Relaxed crystal structures

Sr4PI5 (C2/m), relaxed in r2SCAN+rVV10:
{"group": "C2/m", "cell": {"a": 20.077, "b": 4.588, "c": 9.047, "beta": 104.68}, "sites": [["Sr", "4i", 0.1554, 0, 0.0903], ["Sr", "4i", 0.4977, 0, 0.7731], ["P", "2a", 0, 0, 0], ["I", "2c", 0, 0, 0.5], ["I", "4i", 0.3304, 0, 0.1668], ["I", "4i", 0.3293, 0, 0.6502]]}
